Relaxed surfaces of HgPd4Ag3 (Cmcm)

Miller indices refer to the conventional cell with roughly a = 5.7 Å, b = 9.9 Å, c = 9.4 Å. A slab's termination, or an adsorbate's site, needn't be the most stable one. Unless it was free, the lattice is the bulk crystal's, which may come from another functional.

A (001) slab (6 Ag, 2 Hg and 8 Pd atoms), relaxed in RPBE with the first 8 atoms held:
16
Lattice="5.7795 0 0 2.8898 5.0501 0 0 0 21.5738" pbc="T T F"
Hg 2.89 5.039 5.777
Pd 2.89 0.004 5.986
Pd 1.453 2.53 6.019
Pd 4.327 2.53 6.019
Ag 1.479 0.922 8.341
Ag 4.3 0.922 8.341
Pd 2.89 3.427 8.341
Ag 5.78 3.415 8.341
Pd 4.323 2.553 10.729
Pd 7.236 2.553 10.729
Hg 2.89 5.048 10.701
Pd 2.89 0 10.76
Pd 5.78 1.623 12.987
Ag 2.89 1.64 13.097
Ag 4.347 4.148 13.184
Ag 7.212 4.148 13.184

A (001) slab with O added as an adsorbate (6 Ag, 2 Hg, 1 O and 8 Pd atoms), relaxed in RPBE with the first 8 atoms held:
17
Lattice="5.7795 0 0 2.8898 5.0501 0 0 0 21.5738" pbc="T T F"
Ag 4.349 4.135 5.893
Ag 7.21 4.135 5.893
Ag 2.89 1.625 5.978
Pd 5.78 1.615 6.055
Hg 0 0 8.341
Pd 2.89 0 8.341
Pd 1.445 2.525 8.341
Pd 4.335 2.525 8.341
Ag 1.479 0.909 10.717
Ag 4.296 0.909 10.717
Pd 2.888 3.406 10.708
Ag 5.777 3.405 10.727
Pd 4.38 2.53 13.113
Pd 7.172 2.529 13.114
Pd 5.775 4.981 13.134
Hg 2.885 5.006 13.151
O 2.886 1.673 14.195

A (001) slab with O added as an adsorbate (6 Ag, 2 Hg, 1 O and 8 Pd atoms), relaxed in RPBE with the first 8 atoms held:
17
Lattice="5.7795 0 0 2.8898 5.0501 0 0 0 21.5738" pbc="T T F"
Ag 4.349 4.135 5.893
Ag 7.21 4.135 5.893
Ag 2.89 1.625 5.978
Pd 5.78 1.615 6.055
Hg 0 0 8.341
Pd 2.89 0 8.341
Pd 1.445 2.525 8.341
Pd 4.335 2.525 8.341
Ag 1.484 0.912 10.737
Ag 4.296 0.913 10.737
Pd 2.89 3.417 10.745
Ag 5.78 3.412 10.693
Pd 1.494 2.486 13.14
Pd 4.286 2.487 13.14
Pd 2.89 0.043 13.159
Hg 2.89 5.019 13.208
O 5.78 3.348 14.217

A (001) slab with OH added as an adsorbate (6 Ag, 1 H, 2 Hg, 1 O and 8 Pd atoms), relaxed in RPBE with the first 8 atoms held:
18
Lattice="5.7795 0 0 2.8898 5.0501 0 0 0 21.5738" pbc="T T F"
Ag 4.349 4.135 5.893
Ag 7.21 4.135 5.893
Ag 2.89 1.625 5.978
Pd 5.78 1.615 6.055
Hg 0 0 8.341
Pd 2.89 0 8.341
Pd 1.445 2.525 8.341
Pd 4.335 2.525 8.341
Ag 1.464 0.892 10.722
Ag 4.315 0.892 10.722
Ag 5.78 3.402 10.715
Pd 2.89 3.359 10.751
Pd 2.89 0.095 13.045
Pd 4.311 2.6 13.101
Pd 7.248 2.6 13.101
Hg 2.89 5.015 13.171
O 5.78 2.393 14.702
H 5.78 3.209 15.233

A (001) slab with OH added as an adsorbate (6 Ag, 1 H, 2 Hg, 1 O and 8 Pd atoms), relaxed in RPBE with the first 8 atoms held:
18
Lattice="5.7795 0 0 2.8898 5.0501 0 0 0 21.5738" pbc="T T F"
Hg 2.89 5.039 5.777
Pd 2.89 0.004 5.986
Pd 1.453 2.53 6.019
Pd 4.327 2.53 6.019
Ag 1.479 0.922 8.341
Ag 4.3 0.922 8.341
Pd 2.89 3.427 8.341
Ag 5.78 3.415 8.341
Hg 0.015 0.007 10.706
Pd 4.347 2.541 10.696
Pd 5.804 5.046 10.72
Pd 7.215 2.557 10.783
Ag 2.982 1.594 13.039
Pd 5.916 1.553 13.073
Ag 4.494 4.071 13.075
Ag 7.323 4.051 13.227
O 5.058 0.58 14.804
H 5.786 0.248 15.358

A (001) slab with OH added as an adsorbate (6 Ag, 1 H, 2 Hg, 1 O and 8 Pd atoms), relaxed in RPBE with the first 8 atoms held:
18
Lattice="5.7795 0 0 2.8898 5.0501 0 0 0 21.5738" pbc="T T F"
Hg 2.89 5.039 5.777
Pd 2.89 0.004 5.986
Pd 1.453 2.53 6.019
Pd 4.327 2.53 6.019
Ag 1.479 0.922 8.341
Ag 4.3 0.922 8.341
Pd 2.89 3.427 8.341
Ag 5.78 3.415 8.341
Pd 2.89 0.009 10.738
Hg 5.78 0.02 10.7
Pd 4.354 2.582 10.728
Pd 7.205 2.582 10.728
Ag 2.89 1.647 13.015
Pd 5.78 1.627 13.034
Ag 4.388 4.115 13.174
Ag 7.171 4.115 13.174
O 5.78 0.173 14.67
H 5.78 0.552 15.564

A (001) slab with OH added as an adsorbate (6 Ag, 1 H, 2 Hg, 1 O and 8 Pd atoms), relaxed in RPBE with the first 8 atoms held:
18
Lattice="5.7795 0 0 2.8898 5.0501 0 0 0 21.5738" pbc="T T F"
Ag 4.349 4.135 5.893
Ag 7.21 4.135 5.893
Ag 2.89 1.625 5.978
Pd 5.78 1.615 6.055
Hg 0 0 8.341
Pd 2.89 0 8.341
Pd 1.445 2.525 8.341
Pd 4.335 2.525 8.341
Ag 4.291 0.897 10.741
Pd 2.868 3.428 10.688
Ag 5.763 3.426 10.7
Ag 1.462 0.894 10.758
Pd 4.306 2.577 12.993
Pd 7.209 2.565 13.019
Pd 2.853 0.029 13.181
Hg 0.026 0.027 13.288
O 3.956 0.086 14.99
H 3.81 0.961 15.398
